Relaxed structures from a DFT study of Si on As's site at the As core of the 90° Shockley partial in GaAs (F-43m)

They can include metastable forms and reference structures, such as a clean host or a free molecule. Learned potentials proposed many of the starting structures, and made any amorphous part.

The defect in the dipole's cell (As287Ga288Si, charge +1), relaxed in r2SCAN:
576
Lattice="19.6274 -19.6999 0.0151 21.968 19.6999 -0.0305 0 0 16.0337" pbc="T T T"
Ga 22.721 -15.988 0.01
As 15.678 -13.532 0.01
As 22.622 -13.534 0.007
Ga 17.997 -12.709 0.011
As 10.98 -10.258 0.021
As 17.967 -10.248 0.008
Ga 20.286 -9.432 0.005
As 20.322 -6.973 0.005
As 27.204 -6.986 -0.002
Ga 22.64 -6.15 0.001
Ga 29.509 -6.189 0.014
Ga 8.599 -6.128 0.015
Ga 15.7 -6.145 0.001
As 8.508 -3.664 0.017
As 15.824 -3.686 -0.002
As 22.761 -3.691 -0.001
As 29.566 -3.736 0.001
Ga 3.812 -2.872 0.012
Ga 18.186 -2.872 0.002
As 18.522 -0.426 0
Ga 1.111 0.422 0.011
As 35.445 2.824 0.002
As 21.145 2.872 -0.007
As 14.354 3.001 -0.005
Ga 23.483 3.705 -0.012
Ga 37.751 3.709 -0.011
Ga 16.645 3.755 -0.004
As 30.601 6.101 0.027
As 16.711 6.188 0.005
As 23.587 6.161 -0.005
Ga 19.008 6.993 -0.004
Ga 25.919 6.969 -0.003
Ga 32.938 6.95 -0.004
As 12.134 9.414 -0.012
As 19.025 9.439 0.002
As 25.951 9.434 -0.003
Ga 14.432 10.21 0.027
Ga 21.324 10.264 -0.007
Ga 28.276 10.254 0.008
As 21.282 12.72 -0.01
As 28.249 12.723 -0.007
Ga 16.686 13.467 -0.008
Ga 23.586 13.54 -0.013
As 23.475 15.998 -0.023
Ga 18.846 16.796 -0.018
As 3.464 -0.417 0.063
Ga 7.896 0.425 0.069
Ga 30.593 3.611 0.067
As 14.403 12.645 0.068
Ga 31.885 -3.009 0.201
Ga 13.898 0.619 0.245
As 32.448 -0.618 0.708
Ga 11.625 0.618 1.329
As 34.731 -0.616 1.749
Ga 12.175 -6.064 1.947
As 12.234 -3.575 1.861
As 28.788 -0.475 1.93
Ga 24.325 0.423 1.924
As 10.966 2.935 1.903
Ga 8.702 7.018 1.95
As 16.984 -16.817 2.011
Ga 19.285 -15.982 2.015
As 19.169 -13.531 2.012
As 26.043 -13.5 1.99
Ga 14.467 -12.749 2.015
Ga 21.472 -12.709 2.009
As 14.465 -10.265 2.009
As 21.438 -10.255 2.007
As 28.307 -10.254 1.991
Ga 30.617 -9.5 2.002
Ga 9.816 -9.4 2.028
Ga 16.798 -9.436 2.014
Ga 23.74 -9.428 2.006
As 30.606 -7.076 2.005
As 16.838 -6.966 2.019
As 23.769 -6.978 2.004
As 9.828 -6.905 2.016
Ga 19.176 -6.154 2.011
Ga 26.076 -6.17 1.998
As 5.024 -3.675 2.024
As 19.302 -3.693 2.016
As 26.168 -3.715 1.994
Ga 35.107 -3.036 2.011
Ga 21.642 -2.86 2
Ga 28.477 -2.931 2.003
Ga 14.672 -2.823 1.982
As 21.964 -0.411 1.982
Ga 17.485 0.428 2.021
Ga 39.282 0.431 1.972
As 4.237 2.876 2
As 17.717 2.877 2.002
As 24.64 2.87 1.983
Ga 34.15 3.564 2.005
Ga 20.028 3.703 1.999
Ga 27.019 3.659 1.986
Ga 6.488 3.765 1.963
Ga 13.214 3.825 1.976
As 27.091 6.132 1.996
As 34.1 6.068 1.993
As 13.27 6.24 2.004
As 20.131 6.157 2.001
Ga 29.439 6.937 2.036
Ga 15.578 6.987 2.011
Ga 22.442 6.986 1.999
As 15.582 9.421 2.027
As 22.474 9.445 1.999
As 29.463 9.427 2.013
Ga 17.874 10.242 2.008
Ga 24.79 10.266 1.999
As 17.833 12.689 2.007
As 24.762 12.729 1.995
Ga 20.119 13.523 1.997
Ga 27.08 13.561 1.999
As 20.007 15.977 1.986
Ga 22.287 16.813 1.981
As 21.977 19.272 1.982
Ga 32.892 -6.295 2.115
Ga 7.344 -2.808 2.06
As 15.18 -0.404 2.063
Ga 4.637 0.431 2.058
As 31.707 2.764 2.128
As 32.853 -3.868 2.236
As 7.027 -0.352 2.199
Ga 31.041 0.379 2.439
As 11.758 -0.368 3.666
Ga 11.17 -2.767 3.917
As 38.086 -0.43 3.917
Ga 27.649 0.398 3.89
Ga 35.695 0.41 3.878
Ga 9.857 3.813 3.934
As 9.846 6.239 3.948
As 20.439 -16.822 4.018
Ga 22.726 -15.985 4.018
As 15.675 -13.544 4.014
As 22.616 -13.538 4.014
Ga 17.995 -12.717 4.014
Ga 24.906 -12.714 4.008
As 10.981 -10.268 4.025
As 17.97 -10.258 4.013
As 24.865 -10.271 4.008
Ga 27.16 -9.472 3.999
Ga 13.302 -9.396 4.005
Ga 20.288 -9.439 4.011
As 20.326 -6.981 4.01
As 27.159 -7.041 4.004
As 13.322 -6.904 3.985
Ga 29.47 -6.33 4.01
Ga 22.641 -6.152 4.006
Ga 15.678 -6.116 4.019
Ga 8.671 -6.02 4.026
As 29.459 -3.918 3.998
As 36.238 -3.768 4.034
As 22.759 -3.697 4.002
As 15.774 -3.646 4.029
As 8.693 -3.507 4.029
Ga 3.788 -2.885 4.018
Ga 18.157 -2.853 4.016
Ga 25.078 -2.876 3.995
As 3.456 -0.427 4.018
As 25.343 -0.423 3.968
Ga 1.13 0.426 3.998
Ga 20.864 0.424 4.012
As 28.151 2.823 4.019
As 14.292 2.883 3.964
As 21.155 2.873 4
As 35.417 2.854 3.994
As 7.573 2.994 3.988
Ga 16.591 3.695 4.003
Ga 23.493 3.702 3.991
Ga 37.752 3.697 3.978
As 16.685 6.146 4.013
As 23.598 6.163 3.998
Ga 32.939 6.936 4.006
Ga 12.139 7.024 4.006
Ga 18.988 6.965 4.005
Ga 25.932 6.98 3.998
As 12.129 9.448 4.01
As 19.014 9.416 4.007
As 25.971 9.453 3.999
Ga 14.441 10.2 4.039
Ga 21.313 10.25 4.004
Ga 28.301 10.293 4.008
As 21.275 12.706 4.001
As 28.305 12.78 3.997
Ga 16.69 13.483 4.02
Ga 23.576 13.528 3.996
As 23.459 15.985 3.988
Ga 18.852 16.817 3.983
As 18.505 -0.407 4.063
Ga 14.06 0.42 4.057
Ga 30.576 3.601 4.126
As 30.596 6.092 4.069
As 14.422 12.627 4.079
Ga 31.67 -3.043 4.243
Ga 8.053 0.609 4.263
As 31.151 -0.639 4.768
Ga 10.32 0.612 5.348
As 28.847 -0.624 5.757
As 34.779 -0.482 5.928
Ga 39.251 0.42 5.929
As 10.945 2.93 5.915
As 16.96 -16.825 6.017
Ga 19.269 -15.993 6.02
As 19.158 -13.539 6.022
As 26.043 -13.499 6.025
Ga 14.504 -12.707 6.019
Ga 21.464 -12.718 6.02
As 21.43 -10.264 6.018
As 28.309 -10.254 6.004
As 14.483 -10.237 6.007
Ga 30.612 -9.477 6.031
Ga 9.817 -9.404 6.029
Ga 16.813 -9.426 6.015
Ga 23.731 -9.439 6.011
As 30.604 -7.051 6.039
As 16.851 -6.964 6.01
As 23.755 -6.992 6.013
As 9.828 -6.909 6.027
Ga 19.185 -6.152 6.012
Ga 26.061 -6.2 6.012
Ga 12.172 -6.064 6.008
As 26.127 -3.756 6.01
As 5.003 -3.701 6.015
As 19.311 -3.695 6.008
As 12.225 -3.571 6.004
Ga 28.43 -3.029 5.988
Ga 21.65 -2.864 6.008
Ga 35.076 -2.945 6.02
Ga 7.314 -2.831 6.014
As 21.973 -0.417 6.011
Ga 4.484 0.434 6.042
Ga 24.301 0.436 5.993
As 4.233 2.887 6.009
As 17.699 2.868 6.011
As 24.622 2.88 6.004
Ga 13.236 3.729 5.974
Ga 20.022 3.692 6.003
Ga 26.985 3.69 6
Ga 34.233 3.682 6.038
Ga 6.498 3.766 6.019
As 20.127 6.149 6.008
As 34.153 6.147 6.011
As 13.259 6.172 5.994
As 27.08 6.154 6.011
Ga 8.707 7.012 5.968
Ga 15.559 6.967 6.018
Ga 22.441 6.976 6.003
Ga 29.423 6.967 6.045
As 15.576 9.405 6.039
As 22.473 9.435 6.006
As 29.456 9.446 6.019
Ga 17.872 10.223 6.012
Ga 24.789 10.252 6.004
As 17.841 12.668 6.012
As 24.755 12.714 5.999
Ga 20.118 13.528 6.003
Ga 27.07 13.539 5.996
As 20.007 15.987 5.992
Ga 22.289 16.823 5.991
As 21.981 19.283 5.965
Ga 32.9 -6.283 6.095
Ga 14.637 -2.794 6.056
As 6.779 -0.411 6.098
Ga 17.331 0.427 6.066
As 31.908 2.817 6.146
As 32.862 -3.851 6.179
As 14.932 -0.341 6.194
Ga 32.547 0.43 6.472
As 10.191 -0.396 7.672
Ga 10.827 -2.794 7.918
As 25.5 -0.422 7.933
Ga 27.905 0.405 7.909
Ga 35.926 0.387 7.888
Ga 9.872 3.782 7.933
As 20.433 -16.823 8.026
Ga 22.722 -15.988 8.027
As 15.677 -13.532 8.028
As 22.622 -13.534 8.024
Ga 17.996 -12.709 8.028
Ga 24.903 -12.673 8.017
As 10.981 -10.256 8.037
As 17.967 -10.249 8.025
As 24.878 -10.233 8.017
Ga 13.312 -9.421 8.015
Ga 20.286 -9.432 8.022
Ga 27.182 -9.431 8.008
As 20.322 -6.973 8.022
As 27.202 -6.987 8.017
As 13.352 -6.945 7.992
Ga 22.641 -6.15 8.019
Ga 29.508 -6.193 8.037
Ga 8.599 -6.128 8.032
Ga 15.701 -6.145 8.018
As 36.225 -3.794 8.009
As 8.508 -3.664 8.034
As 15.824 -3.686 8.015
As 22.761 -3.691 8.016
As 29.563 -3.74 8.033
Ga 3.813 -2.872 8.029
Ga 18.186 -2.872 8.018
Ga 25.085 -2.863 8.011
As 18.522 -0.425 8.017
As 38.229 -0.438 7.966
Ga 1.113 0.422 8.029
Ga 20.85 0.425 8
As 28.191 2.849 7.98
As 35.443 2.824 8.024
As 7.625 2.891 8.002
As 21.145 2.872 8.01
As 14.354 3.001 8.012
Ga 23.482 3.706 8.009
Ga 37.751 3.708 8.005
Ga 16.645 3.755 8.013
As 30.601 6.105 8.041
As 9.84 6.211 7.967
As 16.711 6.187 8.022
As 23.587 6.162 8.012
Ga 12.14 6.987 7.996
Ga 19.008 6.993 8.014
Ga 25.919 6.97 8.018
Ga 32.938 6.953 8.016
As 12.134 9.414 8.006
As 19.025 9.439 8.02
As 25.951 9.434 8.014
Ga 14.431 10.211 8.043
Ga 21.324 10.264 8.01
Ga 28.276 10.254 8.025
As 21.283 12.72 8.008
As 28.249 12.723 8.01
Ga 16.686 13.466 8.008
Ga 23.586 13.54 8.004
As 23.476 15.998 7.995
Ga 18.846 16.797 7.999
As 3.465 -0.417 8.08
Ga 7.897 0.425 8.085
Ga 30.596 3.618 8.101
As 14.402 12.647 8.088
Ga 31.875 -3.002 8.246
Ga 13.898 0.619 8.262
As 32.407 -0.606 8.761
Ga 11.625 0.618 9.347
As 34.715 -0.621 9.758
As 12.235 -3.575 9.878
Ga 24.327 0.423 9.947
As 10.966 2.936 9.92
As 16.982 -16.817 10.028
Ga 19.283 -15.982 10.031
As 19.168 -13.531 10.028
As 26.043 -13.501 10.007
Ga 14.467 -12.745 10.033
Ga 21.471 -12.709 10.025
As 14.466 -10.262 10.026
As 21.437 -10.256 10.023
As 28.306 -10.255 10.008
Ga 30.616 -9.501 10.019
Ga 9.817 -9.399 10.045
Ga 16.799 -9.435 10.031
Ga 23.739 -9.429 10.024
As 30.604 -7.079 10.026
As 16.839 -6.965 10.035
As 23.767 -6.979 10.021
As 9.828 -6.904 10.032
Ga 19.176 -6.154 10.028
Ga 26.073 -6.17 10.019
Ga 12.175 -6.063 9.964
As 5.024 -3.675 10.041
As 19.302 -3.693 10.033
As 26.167 -3.717 10.014
Ga 35.086 -3.042 10.027
Ga 21.642 -2.86 10.018
Ga 28.474 -2.927 10.041
Ga 14.672 -2.823 9.999
As 28.818 -0.479 9.959
As 21.966 -0.411 9.996
Ga 17.486 0.428 10.038
Ga 39.275 0.431 9.988
As 4.236 2.875 10.017
As 17.717 2.878 10.019
As 24.642 2.87 10.001
Ga 34.136 3.571 10.026
Ga 20.028 3.703 10.017
Ga 27.024 3.659 10.016
Ga 6.488 3.764 9.979
Ga 13.214 3.825 9.993
As 27.093 6.132 10.015
As 34.103 6.074 10.011
As 13.27 6.24 10.021
As 20.131 6.157 10.018
Ga 8.701 7.017 9.967
Ga 15.578 6.988 10.027
Ga 22.442 6.986 10.017
As 15.581 9.421 10.043
As 22.475 9.445 10.017
As 29.463 9.428 10.029
Ga 17.873 10.243 10.025
Ga 24.79 10.266 10.017
As 17.831 12.689 10.025
As 24.762 12.729 10.012
Ga 20.117 13.524 10.013
Ga 27.08 13.56 10.017
As 20.006 15.978 10.003
Ga 22.286 16.813 9.997
As 21.972 19.272 9.997
Ga 32.887 -6.286 10.132
Ga 7.344 -2.809 10.077
As 15.181 -0.403 10.081
Ga 4.637 0.431 10.076
As 31.712 2.769 10.138
Ga 29.441 6.938 10.055
As 7.027 -0.352 10.216
As 32.835 -3.866 10.276
Ga 31.073 0.382 10.588
As 11.758 -0.368 11.684
Ga 11.17 -2.767 11.934
As 38.078 -0.43 11.93
Ga 27.659 0.377 11.921
Ga 35.68 0.405 11.901
As 20.437 -16.823 12.034
Ga 22.724 -15.986 12.034
As 15.674 -13.544 12.031
As 22.614 -13.539 12.03
Ga 17.994 -12.718 12.031
Ga 24.904 -12.715 12.025
As 10.982 -10.265 12.042
As 17.969 -10.259 12.03
As 24.862 -10.274 12.025
Ga 27.157 -9.474 12.016
Ga 13.303 -9.393 12.022
Ga 20.287 -9.439 12.028
As 20.325 -6.982 12.027
As 27.155 -7.046 12.022
As 13.323 -6.902 12.002
Ga 29.463 -6.324 12.027
Ga 22.639 -6.153 12.024
Ga 15.679 -6.115 12.036
Ga 8.671 -6.02 12.043
As 29.475 -3.923 12.016
As 22.757 -3.698 12.019
As 15.774 -3.645 12.046
As 8.693 -3.507 12.046
Ga 3.787 -2.885 12.035
Ga 18.157 -2.853 12.032
Ga 25.075 -2.876 12.014
As 3.453 -0.427 12.034
As 25.345 -0.425 11.982
Ga 1.127 0.426 12.013
Ga 20.866 0.424 12.03
As 28.164 2.812 12.036
As 14.292 2.884 11.981
As 21.156 2.872 12.017
As 35.411 2.853 12.01
As 7.573 2.993 12.005
Ga 16.591 3.696 12.02
Ga 23.495 3.7 12.009
Ga 37.744 3.695 11.994
Ga 9.857 3.813 11.952
As 16.685 6.146 12.03
As 9.845 6.239 11.965
As 23.599 6.162 12.015
Ga 32.939 6.94 12.024
Ga 12.138 7.025 12.023
Ga 18.988 6.966 12.022
Ga 25.933 6.981 12.016
As 12.128 9.448 12.027
As 19.014 9.417 12.024
As 25.971 9.453 12.016
Ga 21.313 10.251 12.021
Ga 28.302 10.292 12.025
As 21.273 12.707 12.017
As 28.306 12.779 12.015
Ga 16.685 13.487 12.036
Ga 23.575 13.529 12.013
As 23.458 15.986 12.004
Ga 18.845 16.818 11.998
As 36.231 -3.765 12.05
As 18.507 -0.407 12.08
Ga 14.061 0.42 12.074
Ga 30.595 3.603 12.148
As 30.598 6.094 12.085
Ga 14.44 10.202 12.054
As 14.419 12.626 12.094
Ga 31.656 -2.937 12.262
Ga 8.052 0.609 12.28
Si 31.125 -0.637 12.805
Ga 10.32 0.612 13.366
As 28.883 -0.621 13.775
Ga 39.246 0.419 13.944
As 10.945 2.93 13.932
As 16.957 -16.825 14.033
Ga 19.266 -15.994 14.036
As 19.157 -13.539 14.038
As 26.043 -13.499 14.042
Ga 14.505 -12.703 14.035
Ga 21.463 -12.719 14.037
As 21.429 -10.265 14.035
As 28.309 -10.255 14.02
As 14.484 -10.234 14.024
Ga 30.611 -9.475 14.048
Ga 9.817 -9.403 14.046
Ga 16.814 -9.424 14.032
Ga 23.73 -9.44 14.028
As 16.852 -6.963 14.027
As 23.753 -6.993 14.03
As 9.828 -6.909 14.045
Ga 19.185 -6.151 14.029
Ga 26.059 -6.199 14.027
Ga 12.172 -6.064 14.025
As 26.128 -3.757 14.026
As 5.002 -3.701 14.031
As 19.311 -3.695 14.026
As 12.226 -3.57 14.021
Ga 28.426 -3.011 13.987
Ga 21.65 -2.864 14.025
Ga 35.065 -2.938 14.036
Ga 7.314 -2.831 14.031
As 34.781 -0.477 13.959
As 21.975 -0.417 14.028
Ga 24.305 0.432 14.008
As 4.232 2.886 14.025
As 17.699 2.869 14.027
As 24.626 2.878 14.02
Ga 13.236 3.73 13.991
Ga 20.022 3.692 14.019
Ga 26.991 3.687 14.008
Ga 6.497 3.765 14.036
As 20.127 6.149 14.025
As 13.258 6.172 14.011
As 27.081 6.152 14.026
As 34.157 6.151 14.026
Ga 8.707 7.012 13.985
Ga 15.559 6.968 14.035
Ga 22.441 6.975 14.019
As 22.472 9.435 14.022
As 29.457 9.445 14.037
Ga 17.871 10.225 14.028
Ga 24.789 10.253 14.02
As 17.838 12.67 14.027
As 24.754 12.715 14.016
Ga 20.116 13.529 14.019
Ga 27.07 13.539 14.013
As 20.005 15.987 14.006
Ga 22.287 16.822 14.006
As 21.978 19.283 13.98
As 30.605 -7.051 14.052
Ga 32.9 -6.278 14.11
Ga 14.637 -2.793 14.073
As 6.778 -0.411 14.115
Ga 4.483 0.434 14.058
Ga 17.332 0.427 14.083
Ga 34.228 3.685 14.053
Ga 29.425 6.965 14.061
As 15.575 9.406 14.055
As 32.855 -3.857 14.168
As 14.933 -0.341 14.211
As 31.919 2.813 14.167
Ga 32.501 0.386 14.423
As 10.19 -0.397 15.689
Ga 10.827 -2.794 15.935
Ga 27.905 0.392 15.87
Ga 35.936 0.388 15.903
Ga 9.871 3.782 15.949
As 20.432 -16.823 16.041
Ga 24.903 -12.673 16.034
As 24.878 -10.233 16.033
Ga 13.311 -9.422 16.032
Ga 27.183 -9.43 16.024
As 13.352 -6.945 16.009
As 36.225 -3.793 16.02
Ga 25.084 -2.861 16.021
As 25.499 -0.421 15.956
As 38.236 -0.439 15.988
Ga 20.851 0.425 16.016
As 28.189 2.84 15.991
As 7.625 2.891 16.018
As 9.839 6.211 15.983
Ga 12.14 6.987 16.013
